Relaxed structures: P-3m1 PtTe2(0001) on C2/c NdNbO4(010)

4 cells of PtTe2(0001) on 2 of NdNbO4(010), with [1-100] along [100]; the film is strained by +4.2% and −4.8% in the plane and +1.1% along its normal. The learned potential PET-MAD placed the film on the substrate, for up to three pairs of terminations. DFT then relaxed up to 6 Å on each side of the interface, with the rest of the substrate held and the rest of the film rigid, and the same atoms of each slab alone.

The interface (16 Nb, 16 Nd, 64 O, 12 Pt and 24 Te atoms), relaxed in r2SCAN+rVV10:
132
Lattice="-4.7503 5.4473 0 -5.5632 -5.4473 0 0 0 51.2" pbc="T T F"
O -5.488 -1.047 6.586
O -7.403 1.066 6.585
O -2.246 1.066 6.585
O -5.082 4.4 6.586
Nd -4.073 -2.718 7.461
Nd -3.667 2.729 7.461
Nb -6.448 0.007 7.72
Nb -1.291 0.007 7.72
O -5.614 -4.188 8.523
O -7.68 -1.253 8.522
O -2.523 -1.253 8.522
O -5.208 1.259 8.523
O -5.031 -1.315 9.316
O -7.858 1.32 9.316
O -2.701 1.32 9.316
O -4.625 4.132 9.316
Nb -9.024 0.003 10.092
Nb -3.868 0.003 10.092
Nd -6.648 -2.72 10.425
Nd -6.242 2.727 10.425
O -5.442 -4.631 11.275
O -7.862 -0.815 11.277
O -2.705 -0.815 11.277
O -5.035 0.816 11.275
O -5.256 -1.895 12.338
O -7.636 1.895 12.338
O -2.479 1.895 12.338
O -4.85 3.552 12.338
Nd -6.446 0 13.219
Nd -1.289 0 13.219
Nb -4.071 -2.724 13.495
Nb -3.664 2.724 13.495
O -5.211 -4.031 14.311
O -8.087 -1.416 14.311
O -2.93 -1.416 14.311
O -4.805 1.416 14.311
O -5.509 -1.416 15.044
O -7.383 1.416 15.044
O -2.226 1.416 15.044
O -5.102 4.031 15.044
Nb -6.649 -2.724 15.861
Nb -6.243 2.724 15.861
Nd -9.024 0 16.137
Nd -3.868 0 16.137
O -5.464 -3.552 17.017
O -7.834 -1.895 17.017
O -2.678 -1.895 17.017
O -5.058 1.895 17.017
O -5.261 -0.829 17.982
O -7.631 0.829 17.982
O -2.474 0.829 17.982
O -4.854 4.619 17.982
Nd -4.071 -2.724 18.862
Nd -3.664 2.724 18.862
Nb -6.446 0 19.138
Nb -1.289 0 19.138
O -5.712 -4.14 19.955
O -7.586 -1.308 19.955
O -2.43 -1.308 19.955
O -5.306 1.308 19.955
O -5.008 -1.308 20.688
O -7.884 1.308 20.688
O -2.727 1.308 20.688
O -4.602 4.14 20.688
Nb -9.024 0 21.505
Nb -3.868 0 21.505
Nd -6.649 -2.724 21.781
Nd -6.243 2.724 21.781
O -5.459 -4.619 22.661
O -7.839 -0.829 22.661
O -2.682 -0.829 22.661
O -5.053 0.829 22.661
O -5.253 -1.891 23.652
O -7.641 1.893 23.652
O -2.482 1.89 23.65
O -4.847 3.555 23.651
Nd -6.445 -0.001 24.521
Nd -1.29 0.001 24.521
Nb -4.073 -2.725 24.813
Nb -3.662 2.724 24.811
O -5.258 -4.028 25.59
O -8.046 -1.417 25.584
O -2.888 -1.419 25.595
O -4.847 1.418 25.591
O -5.403 -1.434 26.393
O -7.498 1.437 26.378
O -2.331 1.433 26.392
O -4.994 4.012 26.382
Nb -6.246 2.724 27.141
Nb -6.648 -2.726 27.172
Nd -9.026 0 27.417
Nd -3.868 0.001 27.432
O -5.671 -3.765 28.306
O -7.633 -1.682 28.287
O -2.448 -1.671 28.291
O -5.294 1.663 28.28
Te -5.184 -1.318 30.909
Te -8.968 0.024 30.922
Te -2.454 1.345 30.906
Te -6.161 2.729 30.997
Pt -3.68 -3.138 32.313
Pt -7.457 -1.788 32.268
Pt -0.909 -0.429 32.319
Pt -4.665 0.921 32.355
Te -5.942 -3.567 33.666
Te -3.124 -0.891 33.684
Te -6.923 0.478 33.67
Te -4.113 3.217 33.663
Te -5.534 -1.298 36.336
Te -9.3 0.064 36.336
Te -2.753 1.426 36.336
Te -6.519 2.788 36.336
Pt -3.996 -3.104 37.711
Pt -7.762 -1.743 37.711
Pt -1.214 -0.381 37.711
Pt -4.98 0.981 37.711
Te -6.221 -3.551 39.089
Te -3.439 -0.827 39.089
Te -7.205 0.535 39.089
Te -4.424 3.258 39.089
Te -5.799 -1.243 41.749
Te -9.565 0.119 41.749
Te -3.018 1.48 41.749
Te -6.784 2.842 41.749
Pt -4.278 -3.051 43.121
Pt -8.044 -1.689 43.121
Pt -1.497 -0.327 43.121
Pt -5.263 1.035 43.121
Te -6.523 -3.495 44.516
Te -3.741 -0.772 44.516
Te -7.507 0.59 44.516
Te -4.726 3.314 44.516

The strained slab of P-3m1 PtTe2(0001) alone (12 Pt and 24 Te atoms), relaxed in r2SCAN+rVV10:
36
Lattice="-4.7503 5.4473 0 -5.5632 -5.4473 0 0 0 26.88" pbc="T T F"
Te -5.184 -1.343 6.65
Te -8.95 0.018 6.651
Te -2.403 1.38 6.651
Te -6.169 2.742 6.65
Pt -3.664 -3.155 8.037
Pt -7.43 -1.793 8.037
Pt -0.883 -0.431 8.037
Pt -4.649 0.931 8.037
Te -5.901 -3.599 9.389
Te -3.12 -0.875 9.39
Te -6.886 0.486 9.389
Te -4.104 3.21 9.389
Te -5.498 -1.282 12.065
Te -9.264 0.08 12.065
Te -2.717 1.442 12.065
Te -6.483 2.804 12.065
Pt -3.96 -3.088 13.44
Pt -7.726 -1.727 13.44
Pt -1.178 -0.365 13.44
Pt -4.944 0.997 13.44
Te -6.185 -3.535 14.818
Te -3.403 -0.811 14.818
Te -7.169 0.55 14.818
Te -4.388 3.274 14.818
Te -5.763 -1.227 17.479
Te -9.53 0.135 17.479
Te -2.982 1.496 17.479
Te -6.748 2.858 17.479
Pt -4.242 -3.035 18.85
Pt -8.008 -1.673 18.85
Pt -1.461 -0.311 18.85
Pt -5.227 1.051 18.85
Te -6.487 -3.479 20.245
Te -3.705 -0.756 20.245
Te -7.471 0.606 20.245
Te -4.69 3.33 20.245
